Relaxed point defects in DyVO4 (I41/amd)

Each is one defect in a periodic cell, named by the atoms that it adds and removes. Nearby atoms may have rearranged, and its site needn't be the most stable one. Unless it was free, the lattice is the bulk crystal's, which may come from another functional.

Si in place of one V atom (Dy8O32SiV7, charge -1), loosely relaxed in HSE06:
48
Lattice="0 7.1215 -6.2701 7.1215 0 -6.2701 -7.1215 0 -6.2701" pbc="T T T"
O -1.317 5.338 -15.963
O 1.314 5.338 -15.962
V -0.001 5.33 -14.872
O -3.547 6.647 -14.419
O 3.544 6.647 -14.419
O 0 4.016 -13.786
O -0.003 6.617 -13.774
V -3.561 5.34 -13.325
V 3.56 5.341 -13.325
Dy -0.001 1.78 -13.241
O -2.255 5.325 -12.231
O 2.253 5.327 -12.232
O -4.868 5.355 -12.232
O 4.866 5.355 -12.231
Dy -0.001 5.243 -11.712
O 0 0.52 -11.243
O 0.001 3.038 -11.246
O -3.564 3.096 -10.688
O 3.561 3.096 -10.689
Si -0.001 1.779 -10.191
Dy -3.561 5.34 -10.19
Dy 3.56 5.34 -10.19
O -1.317 5.341 -9.692
O 1.315 5.34 -9.691
O -1.259 1.781 -9.137
O 1.257 1.781 -9.135
Dy -3.464 1.779 -8.666
Dy 3.463 1.779 -8.668
V -0.001 5.352 -8.602
O -3.546 4.033 -8.148
O 3.546 4.033 -8.148
O -0.001 4.064 -7.503
O -0.002 6.666 -7.518
Dy -0.001 1.78 -7.139
O -4.837 1.78 -6.607
O -2.237 1.778 -6.592
O 2.237 1.78 -6.593
O 4.836 1.778 -6.606
V -3.55 1.779 -5.507
V 3.549 1.779 -5.507
Dy -0.001 5.438 -5.444
O 0.001 0.455 -5
O 0 3.105 -5.002
O -3.56 0.463 -4.418
O 3.557 0.463 -4.417
V 0 1.78 -3.92
O -1.324 1.781 -2.838
O 1.324 1.78 -2.837

Si in place of one V atom (Dy8O32SiV7, atomic moments summing to 0.8 μB), loosely relaxed in HSE06:
48
Lattice="0 7.1215 -6.2701 7.1215 0 -6.2701 -7.1215 0 -6.2701" pbc="T T T"
O -1.308 5.345 -16.003
O 1.305 5.34 -16
V -0.002 5.353 -14.902
O -3.542 6.641 -14.422
O 3.536 6.64 -14.423
O -0.003 4.04 -13.814
O -0.001 6.647 -13.807
Dy -0.004 1.83 -13.342
V -3.558 5.334 -13.329
V 3.556 5.334 -13.329
O -4.874 5.348 -12.241
O -2.254 5.324 -12.231
O 2.25 5.323 -12.232
O 4.87 5.349 -12.239
Dy -0.001 5.284 -11.735
O 0.002 3.054 -11.286
O -0.001 0.532 -11.113
O -3.572 3.084 -10.689
O 3.567 3.084 -10.689
Dy -3.559 5.333 -10.194
Dy 3.555 5.333 -10.194
Si 0.002 1.926 -10.136
O -1.309 5.36 -9.69
O 1.306 5.358 -9.688
O -1.274 1.822 -9.158
O 1.272 1.831 -9.149
Dy -3.51 1.772 -8.656
Dy 3.504 1.772 -8.655
V -0.002 5.372 -8.597
O 3.56 4.024 -8.15
O -3.559 4.023 -8.149
O -0.004 4.047 -7.527
O -0.003 6.662 -7.469
Dy -0.001 1.766 -7.091
O -4.882 1.747 -6.576
O 4.876 1.747 -6.576
O -2.255 1.768 -6.604
O 2.25 1.769 -6.602
V -3.561 1.769 -5.504
V 3.557 1.769 -5.503
Dy -0.002 5.275 -5.482
O -0.001 0.447 -5.004
O -0.002 3.07 -5.037
O -3.561 0.463 -4.406
O 3.555 0.463 -4.405
V -0.002 1.763 -3.929
O -1.314 1.779 -2.84
O 1.309 1.778 -2.839

Si in place of one V atom (Dy8O32SiV7, charge +1), loosely relaxed in HSE06:
48
Lattice="0 7.1215 -6.2701 7.1215 0 -6.2701 -7.1215 0 -6.2701" pbc="T T T"
O -1.309 5.339 -15.977
O 1.306 5.333 -15.979
V 0.001 5.334 -14.884
O -3.552 6.653 -14.419
O 3.548 6.652 -14.411
O 0.003 4.037 -13.777
O 0.004 6.662 -13.816
Dy -0.001 1.78 -13.332
V -3.561 5.341 -13.328
V 3.56 5.34 -13.322
O -2.25 5.329 -12.239
O 2.249 5.331 -12.232
O -4.874 5.353 -12.24
O 4.872 5.35 -12.231
Dy 0.001 5.333 -11.739
O 0 0.515 -11.213
O 0 3.043 -11.216
O -3.568 3.087 -10.671
O 3.561 3.088 -10.674
Si -0.001 1.78 -10.19
Dy -3.562 5.34 -10.19
Dy 3.56 5.34 -10.19
O -1.308 5.345 -9.71
O 1.307 5.341 -9.707
O -1.265 1.781 -9.166
O 1.263 1.781 -9.165
Dy -3.554 1.778 -8.641
Dy 3.553 1.781 -8.64
V -0.003 5.346 -8.614
O -3.549 4.027 -8.139
O 3.551 4.03 -8.149
O -0.007 4.018 -7.546
O -0.006 6.644 -7.508
Dy 0 1.779 -7.05
O -4.883 1.774 -6.564
O -2.258 1.775 -6.601
O 2.257 1.784 -6.603
O 4.882 1.784 -6.564
V -3.555 1.777 -5.496
V 3.554 1.781 -5.497
Dy -0.002 5.347 -5.468
O 0.002 0.469 -5.013
O -0.002 3.089 -5.014
O -3.556 0.472 -4.4
O 3.558 0.471 -4.403
V -0.001 1.78 -3.92
O -1.311 1.782 -2.827
O 1.309 1.778 -2.826
